Relaxed point defects in Er4Zr3O12 (P-1)

Each is one defect in a periodic cell, named by the atoms that it adds and removes. Nearby atoms may have rearranged, and its site needn't be the most stable one. Unless it was free, the lattice is the bulk crystal's, which may come from another functional.

O in place of one Zr atom (Er16O49Zr11, atomic moments summing to 1.8 μB), loosely relaxed in r2SCAN:
76
Lattice="7.3194 -6.2343 0.0047 7.2576 1.2885 -6.2786 10.5214 4.9459 6.2742" pbc="T T T"
Er 11.715 -3.221 -5.456
O 10.119 -1.528 -5.147
O 7.537 0.421 -4.348
Zr 8.255 -1.598 -4.206
O 15.349 -1.438 -4.007
Er 11.42 -0.081 -3.836
O 10.301 1.867 -3.555
O 11.362 -4.242 -3.475
O 12.257 -2.124 -3.399
O 15.887 -0.755 -2.886
O 13.583 3.233 -2.763
O 8.364 -3.021 -2.678
O 9.475 -0.611 -2.717
Er 14.642 1.379 -2.545
Er 9.436 -4.887 -2.42
Er 8.395 1.355 -2.441
O 14.548 -3.108 -2.309
Zr 11.493 2.913 -2.106
O 5.932 0.792 -1.92
O 12.231 0.938 -1.913
O 18.546 0.942 -1.941
Zr 12.613 -3.467 -1.787
O 9.717 2.842 -1.117
O 15.921 2.847 -1.146
O 10.618 -3.392 -0.968
Er 9.143 -1.661 -0.919
Er 14.389 4.547 -0.868
O 6.928 -1.79 -0.839
Er 15.385 -1.763 -0.806
O 19.449 -1.829 -0.796
O 13.165 -1.891 -0.455
O 14.554 0.453 -0.51
O 1.938 0.501 -0.356
O 8.249 0.506 -0.363
O 20.809 0.515 -0.385
Zr 12.572 0.043 -0.045
Zr 18.835 0.011 0.005
Zr 6.3 -0.088 0.053
O 6.517 -4.309 0.155
O 10.605 -0.518 0.345
O 16.865 -0.505 0.348
O 4.271 -0.502 0.374
O 23.102 -0.519 0.426
O 5.622 1.903 0.528
O 11.932 1.852 0.727
O 18.191 1.887 0.658
Er 10.756 -4.674 0.833
Er 9.671 1.694 0.83
Er 15.949 1.706 0.851
O 15.42 -2.861 1.097
O 14.343 3.373 1.099
O 9.042 -2.747 1.305
O 19.144 -0.921 1.885
Zr 13.57 -2.864 1.962
O 12.828 -0.848 1.969
O 6.383 -0.726 1.991
Zr 12.55 3.338 2.072
Er 16.675 -1.345 2.422
Er 10.643 -1.209 2.416
Er 15.636 4.861 2.47
O 11.466 -3.226 2.564
O 10.422 2.987 2.646
O 16.723 3.008 2.624
O 9.317 0.551 2.7
O 15.632 0.598 2.735
O 14.764 -1.907 3.514
O 12.598 1.944 3.612
O 13.727 4.36 3.556
Er 13.745 0.086 3.841
O 17.659 -0.484 4.215
Zr 10.501 1.635 4.236
Zr 16.819 1.498 4.369
O 14.896 1.594 5.116
Er 13.369 3.245 5.437
O 11.104 3.105 5.541
Zr 17.797 -1.24 6.263

O in place of one Zr atom (Er16O49Zr11, charge -2), loosely relaxed in r2SCAN:
76
Lattice="7.3194 -6.2343 0.0047 7.2576 1.2885 -6.2786 10.5214 4.9459 6.2742" pbc="T T T"
Er 11.698 -3.158 -5.375
O 10.074 -1.517 -5.165
O 7.551 0.427 -4.351
Zr 8.262 -1.583 -4.162
O 15.589 -1.692 -3.967
Er 11.488 -0.062 -3.849
O 11.303 -4.375 -3.565
O 12.3 -1.995 -3.511
O 10.334 1.908 -3.548
O 15.951 -0.756 -2.845
O 9.478 -0.609 -2.706
O 13.634 3.229 -2.69
O 8.353 -3.027 -2.646
Er 14.667 1.32 -2.566
Er 8.417 1.387 -2.455
Er 9.468 -4.884 -2.43
O 14.549 -3.135 -2.262
Zr 11.518 2.908 -2.074
Zr 12.546 -3.321 -2.03
O 5.877 0.85 -1.939
O 12.26 0.938 -1.91
O 18.551 0.932 -1.931
O 15.948 2.836 -1.12
O 9.735 2.851 -1.1
O 10.641 -3.376 -1.048
Er 9.109 -1.656 -0.867
O 6.895 -1.761 -0.84
Er 15.36 -1.76 -0.84
O 19.471 -1.83 -0.751
Er 14.406 4.534 -0.842
O 13.11 -1.844 -0.558
O 14.564 0.463 -0.484
O 8.246 0.535 -0.386
O 20.813 0.524 -0.361
O 1.938 0.535 -0.342
Zr 6.265 -0.007 0.018
Zr 12.58 0.039 -0.035
Zr 18.844 0.017 0.011
O 6.488 -4.309 0.128
O 4.263 -0.489 0.346
O 10.604 -0.464 0.344
O 23.133 -0.555 0.42
O 16.867 -0.493 0.356
O 5.619 1.931 0.642
O 11.922 1.882 0.708
O 18.204 1.891 0.677
Er 10.744 -4.573 0.842
Er 9.668 1.7 0.824
Er 15.966 1.705 0.865
O 15.419 -2.839 1.106
O 14.342 3.356 1.107
O 9.263 -2.715 1.215
O 19.124 -0.925 1.894
Zr 13.585 -2.891 2.029
O 12.842 -0.864 1.967
O 6.38 -0.57 1.958
Zr 12.538 3.339 2.07
Er 16.68 -1.336 2.419
Er 10.601 -1.236 2.405
Er 15.612 4.874 2.485
O 10.422 2.996 2.645
O 16.724 2.999 2.635
O 11.527 -3.201 2.664
O 9.339 0.577 2.71
O 15.623 0.595 2.748
O 14.793 -1.897 3.557
O 12.583 1.917 3.591
O 13.698 4.317 3.561
Er 13.743 0.081 3.865
O 17.657 -0.487 4.212
Zr 10.506 1.628 4.229
Zr 16.809 1.503 4.399
O 14.869 1.609 5.118
Er 13.36 3.258 5.449
O 11.097 3.134 5.499
Zr 17.793 -1.232 6.249

O in place of one Zr atom (Er16O49Zr11, charge -4), loosely relaxed in r2SCAN:
76
Lattice="7.3194 -6.2343 0.0047 7.2576 1.2885 -6.2786 10.5214 4.9459 6.2742" pbc="T T T"
Er 11.722 -3.219 -5.405
O 10.081 -1.564 -5.177
O 7.601 0.356 -4.358
Zr 8.311 -1.648 -4.113
Er 11.506 -0.122 -3.842
O 11.348 -4.465 -3.623
O 12.285 -2.085 -3.588
O 10.366 1.846 -3.548
O 9.54 -0.693 -2.683
O 8.363 -3.106 -2.623
Er 8.49 1.325 -2.46
O 13.68 3.264 -2.518
Er 9.524 -4.939 -2.448
O 14.619 -3.201 -2.37
O 16.069 -0.485 -2.401
Er 14.755 1.23 -2.426
Zr 12.595 -3.355 -2.072
O 5.913 0.778 -1.962
Zr 11.572 2.819 -2.034
O 12.311 0.866 -1.921
O 18.64 0.916 -1.94
O 10.688 -3.475 -1.188
O 9.755 2.79 -1.106
O 16.019 2.763 -1.095
O 6.894 -1.782 -0.893
Er 15.394 -1.776 -0.918
O 13.114 -1.734 -0.845
Er 14.414 4.512 -0.817
O 19.466 -1.883 -0.681
Er 9.144 -1.784 -0.748
O 20.838 0.448 -0.372
O 1.995 0.463 -0.35
O 8.243 0.5 -0.382
O 14.507 0.531 -0.271
Zr 6.258 -0.003 -0.076
Zr 12.562 -0.027 0.024
Zr 18.832 -0.027 -0.019
O 6.513 -4.363 0.102
O 4.333 -0.598 0.338
O 16.881 -0.519 0.419
O 10.579 -0.45 0.392
O 15.877 5.633 0.403
O 12.904 -4.137 0.451
O 11.922 1.893 0.639
O 18.264 1.833 0.723
Er 10.706 -4.486 0.846
Er 9.677 1.654 0.824
Er 16.007 1.66 0.895
O 15.425 -2.886 1.126
O 9.398 -2.832 1.104
O 14.386 3.341 1.111
O 6.574 -1.193 1.944
O 12.896 -1.017 1.926
O 19.173 -0.948 1.89
O 6.243 0.274 2.013
Zr 12.551 3.317 2.022
Zr 13.613 -2.998 2.088
Er 16.682 -1.389 2.425
Er 10.338 -1.467 2.452
Er 15.651 4.815 2.454
O 10.463 2.969 2.619
O 16.756 2.954 2.643
O 11.581 -3.296 2.727
O 9.337 0.588 2.706
O 15.651 0.556 2.777
O 12.622 1.875 3.525
O 13.74 4.258 3.549
O 14.843 -1.92 3.585
Er 13.73 0.01 3.842
O 17.698 -0.553 4.208
Zr 10.54 1.557 4.175
Zr 16.836 1.451 4.4
O 14.871 1.54 5.11
O 11.129 3.089 5.449
Er 13.394 3.204 5.435
Zr 17.852 -1.285 6.23

O in place of one Zr atom (Er16O49Zr11, charge -3, atomic moments summing to 0.9 μB), loosely relaxed in r2SCAN:
76
Lattice="7.3194 -6.2343 0.0047 7.2576 1.2885 -6.2786 10.5214 4.9459 6.2742" pbc="T T T"
Er 11.69 -3.151 -5.401
O 10.079 -1.509 -5.178
O 15.66 -2.516 -4.631
O 7.581 0.441 -4.359
Zr 8.281 -1.575 -4.168
Er 11.551 -0.054 -3.845
O 11.311 -4.372 -3.603
O 12.329 -2.007 -3.57
O 10.398 1.875 -3.539
O 8.362 -3.017 -2.653
O 9.507 -0.611 -2.71
O 13.633 3.246 -2.645
Er 9.489 -4.877 -2.456
O 16.024 -0.459 -2.465
Er 14.71 1.26 -2.47
Er 8.469 1.413 -2.473
O 14.58 -3.138 -2.297
Zr 12.567 -3.312 -2.065
Zr 11.542 2.884 -2.042
O 5.861 0.852 -1.941
O 12.267 0.909 -1.881
O 18.599 0.984 -1.921
O 10.663 -3.399 -1.1
O 15.967 2.837 -1.094
O 9.738 2.863 -1.108
Er 15.377 -1.697 -0.891
Er 9.137 -1.642 -0.885
O 6.92 -1.754 -0.826
Er 14.409 4.54 -0.833
O 13.078 -1.788 -0.677
O 19.471 -1.82 -0.727
O 1.976 0.502 -0.395
O 20.813 0.521 -0.359
O 8.256 0.555 -0.417
O 14.481 0.533 -0.288
Zr 7.301 -6.161 -0.023
Zr 6.281 0.016 0.025
Zr 12.534 0.005 0.04
Zr 18.826 0.025 0.008
O 6.475 -4.305 0.097
O 4.291 -0.501 0.344
O 23.165 -0.553 0.407
O 10.541 -0.519 0.447
O 16.868 -0.466 0.418
O 5.613 1.96 0.638
O 11.872 1.909 0.68
O 18.223 1.899 0.701
Er 10.723 -4.576 0.839
Er 9.639 1.718 0.833
Er 15.965 1.712 0.886
O 15.399 -2.829 1.13
O 14.348 3.377 1.11
O 9.23 -2.799 1.154
O 19.149 -0.903 1.888
O 12.838 -0.907 1.987
O 6.412 -0.527 1.97
Zr 12.531 3.357 2.042
Zr 13.573 -2.904 2.072
Er 16.656 -1.327 2.433
Er 15.616 4.884 2.477
Er 10.411 -1.3 2.571
O 10.435 3.038 2.649
O 11.494 -3.223 2.686
O 9.324 0.665 2.721
O 16.735 3.02 2.651
O 15.621 0.617 2.773
O 13.712 4.324 3.543
O 14.8 -1.878 3.585
O 12.592 1.942 3.566
Er 13.72 0.083 3.864
O 17.673 -0.468 4.206
Zr 10.507 1.648 4.214
Zr 16.816 1.52 4.383
O 14.87 1.622 5.112
Er 13.371 3.273 5.433
O 11.103 3.148 5.499

O in place of one Zr atom (Er16O49Zr11, charge -1, atomic moments summing to 0.9 μB), loosely relaxed in r2SCAN:
76
Lattice="7.3194 -6.2343 0.0047 7.2576 1.2885 -6.2786 10.5214 4.9459 6.2742" pbc="T T T"
O 14.159 -2.93 -5.509
Er 11.666 -3.18 -5.338
O 10.119 -1.538 -5.202
O 14.843 -2.047 -4.691
O 7.558 0.41 -4.38
Zr 8.309 -1.581 -4.264
Er 11.524 -0.062 -3.825
O 11.303 -4.373 -3.561
O 10.317 1.874 -3.594
O 12.311 -2.007 -3.519
O 8.368 -3.023 -2.751
O 9.484 -0.624 -2.748
O 13.593 3.266 -2.699
O 15.974 -0.485 -2.557
Er 9.487 -4.873 -2.452
Er 14.691 1.281 -2.509
Er 8.421 1.377 -2.461
O 14.591 -3.103 -2.396
Zr 11.495 2.896 -2.122
Zr 12.591 -3.313 -2.017
O 5.937 0.852 -1.97
O 18.59 0.938 -1.954
O 12.203 0.929 -1.884
O 10.644 -3.393 -1.054
O 9.727 2.838 -1.127
O 15.967 2.882 -1.124
Er 9.151 -1.661 -0.93
Er 15.4 -1.688 -0.923
Er 14.374 4.555 -0.874
O 6.914 -1.826 -0.829
O 19.434 -1.837 -0.764
O 13.13 -1.836 -0.613
O 1.978 0.462 -0.408
O 8.276 0.51 -0.405
O 14.461 0.536 -0.368
O 20.783 0.522 -0.33
Zr 6.314 -0.014 0.03
Zr 12.522 -0.007 0.036
Zr 18.805 -0.004 0.003
O 4.308 -0.505 0.334
O 10.538 -0.608 0.429
O 16.842 -0.476 0.404
O 23.171 -0.367 0.375
O 5.656 1.92 0.582
O 18.19 1.883 0.651
Er 10.795 -4.656 0.791
Er 9.642 1.727 0.831
Er 15.92 1.705 0.802
O 11.881 1.849 0.779
O 8.833 -3.09 1.068
O 15.427 -2.824 1.124
O 14.348 3.44 1.082
O 19.096 -0.912 1.932
Zr 13.574 -2.881 2
O 12.843 -0.898 1.981
O 6.408 -0.586 1.956
Zr 12.544 3.345 2.066
Er 16.647 -1.328 2.436
Er 15.623 4.928 2.444
O 11.445 -3.249 2.543
Er 10.39 -1.328 2.546
O 16.722 3.035 2.584
O 15.581 0.644 2.703
O 9.339 0.658 2.709
O 10.453 3.056 2.718
O 13.745 4.326 3.545
O 14.798 -1.872 3.561
O 12.636 1.942 3.623
Er 13.727 0.053 3.864
Zr 16.802 1.658 4.139
Zr 10.511 1.586 4.196
O 17.537 -0.334 4.388
O 15.036 1.532 5.193
Er 13.457 3.229 5.408
O 11.17 3.054 5.592
Zr 10.576 4.832 6.208

O in place of one Zr atom (Er16O49Zr11, charge +1, atomic moments summing to 0.9 μB), loosely relaxed in r2SCAN:
76
Lattice="7.3194 -6.2343 0.0047 7.2576 1.2885 -6.2786 10.5214 4.9459 6.2742" pbc="T T T"
Er 11.656 -3.188 -5.597
O 14.112 -2.966 -5.419
O 10.167 -1.521 -5.231
O 14.816 -2.028 -4.699
O 7.544 0.439 -4.375
Zr 8.319 -1.564 -4.325
Er 11.438 -0.09 -3.806
O 10.347 1.8 -3.577
O 11.377 -3.974 -3.491
O 11.944 -2.571 -3.375
O 8.366 -2.985 -2.793
O 9.478 -0.629 -2.766
O 13.598 3.257 -2.751
O 16 -0.492 -2.579
Er 14.71 1.271 -2.534
Er 9.386 -4.836 -2.389
Er 8.436 1.37 -2.438
O 14.518 -3.136 -2.293
Zr 11.532 2.896 -2.127
O 18.603 0.993 -1.965
O 5.917 0.733 -1.917
O 12.197 0.884 -1.886
Zr 12.715 -3.527 -1.551
O 9.735 2.832 -1.157
O 15.981 2.917 -1.151
O 10.618 -3.435 -0.995
Er 9.176 -1.664 -0.938
Er 15.453 -1.668 -0.921
Er 14.377 4.549 -0.929
O 6.935 -1.889 -0.805
O 19.455 -1.849 -0.753
O 13.21 -1.893 -0.38
O 1.957 0.446 -0.4
O 8.25 0.49 -0.381
O 14.474 0.542 -0.406
O 20.791 0.54 -0.4
Zr 12.53 0.037 0.046
Zr 18.798 0.009 -0.022
Zr 6.327 -0.144 0.088
O 10.562 -0.598 0.396
O 4.292 -0.515 0.382
O 16.859 -0.471 0.392
O 23.143 -0.324 0.385
O 5.637 1.881 0.499
O 18.199 1.877 0.658
Er 10.752 -4.696 0.837
Er 9.648 1.736 0.819
Er 15.922 1.725 0.757
O 11.913 1.868 0.776
O 8.801 -3.128 1.062
O 15.446 -2.831 1.122
O 14.378 3.486 1.075
Zr 13.578 -2.82 1.948
O 19.127 -0.842 1.919
O 12.804 -0.856 2.006
O 6.353 -0.76 2.001
Zr 12.562 3.411 2.022
Er 16.642 -1.318 2.417
Er 15.677 4.935 2.421
O 11.447 -3.271 2.516
Er 10.423 -1.311 2.535
O 16.728 3.086 2.539
O 9.352 0.667 2.689
O 15.597 0.667 2.666
O 10.473 3.093 2.691
O 14.77 -1.846 3.513
O 13.78 4.505 3.506
O 12.671 2.044 3.601
Er 13.701 0.099 3.793
Zr 16.817 1.682 4.065
Zr 10.518 1.625 4.161
O 17.568 -0.297 4.384
O 15.036 1.594 5.118
Er 13.462 3.292 5.365
O 11.182 3.041 5.638
Zr 10.565 4.824 6.216

O in place of one Zr atom (Er16O49Zr11, charge +2, atomic moments summing to 1.7 μB), loosely relaxed in HSE06:
76
Lattice="7.3194 -6.2343 0.0047 7.2576 1.2885 -6.2786 10.5214 4.9459 6.2742" pbc="T T T"
Er 11.638 -3.192 -5.586
O 14.137 -2.973 -5.414
O 10.157 -1.521 -5.224
O 14.801 -2.029 -4.74
O 7.537 0.418 -4.382
Zr 8.311 -1.573 -4.319
Er 11.419 -0.061 -3.814
O 10.342 1.821 -3.563
O 11.384 -3.968 -3.473
O 11.939 -2.594 -3.358
O 8.361 -2.982 -2.784
O 9.471 -0.621 -2.774
O 13.584 3.273 -2.761
O 16.053 -0.57 -2.599
Er 14.645 1.369 -2.554
Er 9.377 -4.846 -2.384
Er 8.418 1.368 -2.432
O 14.534 -3.105 -2.243
Zr 11.509 2.926 -2.133
O 18.57 0.978 -1.96
O 5.93 0.754 -1.92
O 12.226 0.934 -1.892
Zr 12.707 -3.524 -1.54
O 15.961 2.919 -1.168
O 9.739 2.82 -1.135
O 10.614 -3.443 -0.989
Er 9.164 -1.663 -0.954
Er 14.367 4.576 -0.916
O 6.923 -1.882 -0.82
O 19.444 -1.824 -0.781
Er 15.418 -1.738 -0.792
O 14.514 0.506 -0.481
O 1.95 0.429 -0.402
O 8.255 0.475 -0.38
O 20.782 0.539 -0.402
O 13.208 -1.894 -0.331
Zr 18.801 0.01 -0.008
Zr 12.558 0.072 0.009
Zr 6.327 -0.139 0.075
O 10.601 -0.564 0.355
O 4.297 -0.515 0.386
O 16.859 -0.476 0.374
O 23.141 -0.317 0.393
O 5.631 1.883 0.483
O 18.191 1.875 0.65
Er 10.745 -4.708 0.828
Er 9.668 1.714 0.826
Er 15.927 1.732 0.756
O 11.943 1.851 0.797
O 8.782 -3.116 1.091
O 15.45 -2.846 1.138
O 14.366 3.488 1.076
Zr 13.571 -2.821 1.949
O 19.107 -0.866 1.92
O 12.791 -0.84 2.002
O 6.366 -0.724 1.999
Zr 12.567 3.4 2.049
Er 16.66 -1.321 2.43
Er 10.583 -1.24 2.445
Er 15.678 4.927 2.424
O 11.454 -3.25 2.506
O 16.726 3.074 2.534
O 9.354 0.612 2.703
O 15.606 0.656 2.658
O 10.464 3.057 2.683
O 14.755 -1.848 3.498
O 13.77 4.49 3.509
O 12.657 2.033 3.615
Er 13.722 0.107 3.795
Zr 16.815 1.68 4.064
Zr 10.513 1.628 4.175
O 17.57 -0.295 4.392
O 15.037 1.574 5.114
Er 13.456 3.281 5.374
O 11.168 3.04 5.618
Zr 10.562 4.81 6.217

O in place of one Zr atom (Er16O49Zr11, charge +1, atomic moments summing to 0.9 μB), loosely relaxed in HSE06:
76
Lattice="7.3194 -6.2343 0.0047 7.2576 1.2885 -6.2786 10.5214 4.9459 6.2742" pbc="T T T"
Er 11.633 -3.2 -5.594
O 14.122 -2.985 -5.421
O 10.159 -1.522 -5.226
O 14.816 -2.059 -4.744
O 7.545 0.414 -4.383
Zr 8.317 -1.577 -4.31
Er 11.435 -0.063 -3.812
O 10.353 1.808 -3.576
O 11.376 -3.979 -3.484
O 11.935 -2.607 -3.368
O 8.359 -2.985 -2.776
O 9.48 -0.633 -2.767
O 13.598 3.273 -2.751
O 16.016 -0.465 -2.554
Er 14.718 1.278 -2.534
Er 9.377 -4.847 -2.383
Er 8.444 1.369 -2.433
O 14.529 -3.153 -2.26
Zr 11.536 2.905 -2.137
O 18.609 1.008 -1.957
O 5.901 0.729 -1.912
O 12.197 0.901 -1.881
Zr 12.717 -3.524 -1.547
O 9.749 2.826 -1.158
O 15.988 2.917 -1.153
O 10.61 -3.45 -0.997
Er 9.171 -1.661 -0.936
Er 15.45 -1.665 -0.913
Er 14.371 4.551 -0.929
O 6.925 -1.883 -0.811
O 19.447 -1.83 -0.777
O 13.201 -1.873 -0.399
O 1.952 0.427 -0.401
O 8.252 0.484 -0.386
O 14.47 0.548 -0.402
O 20.787 0.531 -0.406
Zr 12.529 0.044 0.046
Zr 18.797 0.011 -0.016
Zr 6.324 -0.133 0.075
O 10.568 -0.588 0.403
O 4.294 -0.512 0.376
O 16.862 -0.462 0.392
O 23.148 -0.321 0.391
O 5.629 1.898 0.474
O 18.209 1.871 0.673
Er 10.75 -4.701 0.828
Er 9.657 1.737 0.816
Er 15.929 1.725 0.76
O 11.92 1.869 0.788
O 8.78 -3.153 1.046
O 15.445 -2.823 1.127
O 14.373 3.492 1.077
O 19.13 -0.852 1.91
Zr 13.579 -2.822 1.954
O 12.81 -0.861 2.002
O 6.341 -0.699 1.994
Zr 12.564 3.407 2.031
Er 16.64 -1.318 2.414
Er 15.676 4.926 2.424
O 11.456 -3.268 2.512
O 16.73 3.077 2.545
Er 10.442 -1.289 2.553
O 9.366 0.675 2.693
O 15.606 0.664 2.671
O 10.478 3.094 2.683
O 14.766 -1.844 3.51
O 13.77 4.492 3.508
O 12.667 2.043 3.598
Er 13.701 0.099 3.789
Zr 16.816 1.676 4.07
Zr 10.521 1.635 4.153
O 17.574 -0.295 4.396
O 15.035 1.58 5.119
Er 13.456 3.282 5.368
O 11.178 3.039 5.615
Zr 10.564 4.806 6.215

O in place of one Zr atom (Er16O49Zr11, atomic moments summing to 1.7 μB), loosely relaxed in HSE06:
76
Lattice="7.3194 -6.2343 0.0047 7.2576 1.2885 -6.2786 10.5214 4.9459 6.2742" pbc="T T T"
Er 11.709 -3.233 -5.463
O 10.114 -1.522 -5.146
O 7.533 0.411 -4.357
Zr 8.254 -1.603 -4.206
O 15.394 -1.444 -4.003
Er 11.417 -0.068 -3.839
O 10.308 1.87 -3.561
O 11.385 -4.237 -3.46
O 12.251 -2.125 -3.377
O 15.881 -0.777 -2.916
O 13.574 3.249 -2.771
O 8.364 -3.016 -2.672
O 9.467 -0.61 -2.724
Er 14.635 1.402 -2.547
Er 9.44 -4.885 -2.422
Er 8.393 1.35 -2.44
O 14.542 -3.127 -2.256
Zr 11.49 2.925 -2.126
O 5.935 0.781 -1.919
O 12.234 0.959 -1.902
O 18.543 0.952 -1.934
Zr 12.622 -3.483 -1.763
O 15.921 2.849 -1.151
O 9.73 2.834 -1.123
O 10.611 -3.405 -0.969
Er 9.143 -1.661 -0.932
Er 14.377 4.554 -0.869
O 6.934 -1.805 -0.812
Er 15.378 -1.767 -0.79
O 19.431 -1.817 -0.823
O 14.552 0.451 -0.522
O 13.166 -1.883 -0.434
O 1.927 0.492 -0.357
O 8.251 0.496 -0.371
O 20.803 0.509 -0.382
Zr 18.83 0.009 0.007
Zr 12.577 0.053 -0.048
O 6.501 -4.33 0.131
Zr 6.305 -0.09 0.052
O 10.617 -0.514 0.34
O 4.275 -0.507 0.367
O 16.864 -0.5 0.356
O 23.103 -0.519 0.426
O 5.618 1.908 0.493
O 18.194 1.879 0.676
Er 10.769 -4.699 0.814
Er 9.679 1.689 0.826
O 11.941 1.834 0.761
Er 15.956 1.707 0.856
O 15.416 -2.864 1.097
O 14.335 3.377 1.099
O 9.037 -2.732 1.329
O 19.149 -0.93 1.872
Zr 13.565 -2.856 1.953
O 12.829 -0.848 1.969
O 6.357 -0.656 1.988
Zr 12.551 3.336 2.082
Er 16.675 -1.343 2.426
Er 10.674 -1.194 2.418
O 11.469 -3.227 2.538
Er 15.634 4.865 2.472
O 10.425 2.987 2.646
O 16.727 3.008 2.633
O 9.326 0.547 2.7
O 15.639 0.6 2.746
O 14.754 -1.904 3.504
O 12.591 1.948 3.619
O 13.719 4.36 3.555
Er 13.748 0.09 3.844
O 17.666 -0.481 4.212
Zr 10.497 1.64 4.227
Zr 16.823 1.496 4.375
O 14.895 1.59 5.117
Er 13.36 3.241 5.436
O 11.094 3.102 5.534
Zr 17.79 -1.256 6.248

O in place of one Zr atom (Er16O49Zr11, charge -1, atomic moments summing to 0.9 μB), loosely relaxed in HSE06:
76
Lattice="7.3194 -6.2343 0.0047 7.2576 1.2885 -6.2786 10.5214 4.9459 6.2742" pbc="T T T"
O 14.191 -2.941 -5.5
Er 11.639 -3.185 -5.336
O 10.108 -1.537 -5.205
O 14.86 -2.052 -4.774
O 7.562 0.402 -4.387
Zr 8.307 -1.583 -4.254
Er 11.534 -0.055 -3.822
O 11.304 -4.377 -3.557
O 10.328 1.877 -3.595
O 12.291 -2.017 -3.516
O 9.484 -0.623 -2.755
O 8.367 -3.018 -2.743
O 13.587 3.268 -2.697
O 15.998 -0.472 -2.536
Er 14.697 1.277 -2.509
Er 8.431 1.376 -2.455
Er 9.488 -4.874 -2.446
O 14.58 -3.128 -2.335
Zr 11.493 2.904 -2.134
Zr 12.601 -3.314 -2.017
O 5.918 0.838 -1.957
O 12.201 0.945 -1.878
O 18.592 0.955 -1.947
O 10.649 -3.406 -1.059
O 9.734 2.828 -1.132
O 15.969 2.881 -1.128
Er 9.163 -1.657 -0.941
Er 15.389 -1.687 -0.917
Er 14.361 4.558 -0.872
O 6.927 -1.83 -0.822
O 19.419 -1.822 -0.787
O 13.108 -1.822 -0.625
O 1.98 0.446 -0.405
O 8.274 0.503 -0.414
O 14.453 0.537 -0.367
O 20.775 0.514 -0.332
Zr 6.32 -0.014 0.023
Zr 12.519 -0.002 0.035
Zr 18.797 -0.005 0.009
O 4.32 -0.506 0.339
O 10.542 -0.595 0.432
O 16.84 -0.467 0.411
O 23.178 -0.354 0.38
O 5.666 1.914 0.59
O 18.194 1.88 0.666
Er 10.809 -4.668 0.781
Er 9.645 1.724 0.826
Er 15.925 1.705 0.801
O 11.882 1.843 0.792
O 8.822 -3.115 1.033
O 15.421 -2.818 1.127
O 14.338 3.45 1.088
O 19.093 -0.919 1.924
Zr 13.571 -2.888 2.009
O 12.842 -0.905 1.978
O 6.405 -0.57 1.954
Zr 12.537 3.342 2.075
Er 16.64 -1.328 2.435
Er 15.617 4.932 2.447
O 11.449 -3.25 2.534
Er 10.418 -1.309 2.56
O 16.728 3.034 2.586
O 15.592 0.646 2.711
O 9.346 0.658 2.708
O 10.451 3.054 2.709
O 13.731 4.326 3.54
O 14.783 -1.875 3.556
O 12.629 1.946 3.629
Er 13.729 0.056 3.865
Zr 16.806 1.662 4.138
Zr 10.508 1.595 4.187
O 17.54 -0.324 4.398
O 15.04 1.533 5.191
Er 13.455 3.233 5.412
O 11.162 3.056 5.575
Zr 10.577 4.823 6.203

O in place of one Zr atom (Er16O49Zr11, charge -2), loosely relaxed in HSE06:
76
Lattice="7.3194 -6.2343 0.0047 7.2576 1.2885 -6.2786 10.5214 4.9459 6.2742" pbc="T T T"
Er 11.688 -3.165 -5.379
O 10.065 -1.506 -5.163
O 7.549 0.416 -4.358
Zr 8.26 -1.591 -4.152
O 15.606 -1.654 -3.973
Er 11.486 -0.057 -3.846
O 11.309 -4.381 -3.568
O 12.287 -2.004 -3.516
O 10.341 1.916 -3.546
O 15.963 -0.769 -2.876
O 9.466 -0.616 -2.702
O 13.635 3.233 -2.684
O 8.348 -3.027 -2.631
Er 14.671 1.329 -2.567
Er 8.423 1.379 -2.454
Er 9.47 -4.886 -2.433
O 14.544 -3.153 -2.231
Zr 11.519 2.917 -2.083
Zr 12.541 -3.317 -2.034
O 5.867 0.847 -1.935
O 18.549 0.948 -1.919
O 12.263 0.954 -1.903
O 10.644 -3.39 -1.053
O 9.744 2.843 -1.102
O 15.958 2.835 -1.12
Er 9.106 -1.657 -0.86
O 6.886 -1.767 -0.83
Er 15.357 -1.758 -0.837
O 19.463 -1.82 -0.768
Er 14.399 4.532 -0.841
O 13.101 -1.824 -0.584
O 14.564 0.461 -0.488
O 8.242 0.527 -0.382
O 20.806 0.516 -0.368
O 1.928 0.529 -0.347
Zr 6.261 -0.002 0.016
Zr 12.584 0.047 -0.039
Zr 18.842 0.014 0.01
O 6.472 -4.336 0.112
O 4.262 -0.484 0.348
O 10.613 -0.454 0.346
O 23.135 -0.566 0.415
O 16.871 -0.484 0.361
O 5.628 1.933 0.653
O 11.931 1.873 0.728
O 18.212 1.874 0.706
Er 10.75 -4.576 0.837
Er 9.676 1.701 0.821
Er 15.971 1.704 0.865
O 15.413 -2.828 1.106
O 14.335 3.359 1.11
O 9.268 -2.688 1.249
O 19.126 -0.938 1.882
Zr 13.589 -2.894 2.042
O 12.849 -0.872 1.959
O 6.369 -0.551 1.958
Zr 12.537 3.333 2.076
Er 16.679 -1.335 2.415
Er 10.624 -1.222 2.411
Er 15.608 4.869 2.485
O 10.425 2.997 2.642
O 16.728 2.995 2.635
O 11.54 -3.198 2.659
O 9.347 0.583 2.71
O 15.626 0.596 2.751
O 14.793 -1.897 3.558
O 12.58 1.917 3.594
O 13.69 4.313 3.558
Er 13.744 0.079 3.862
O 17.655 -0.482 4.207
Zr 10.505 1.634 4.218
Zr 16.808 1.504 4.394
O 14.871 1.601 5.115
Er 13.355 3.258 5.449
O 11.097 3.127 5.489
Zr 17.785 -1.244 6.235
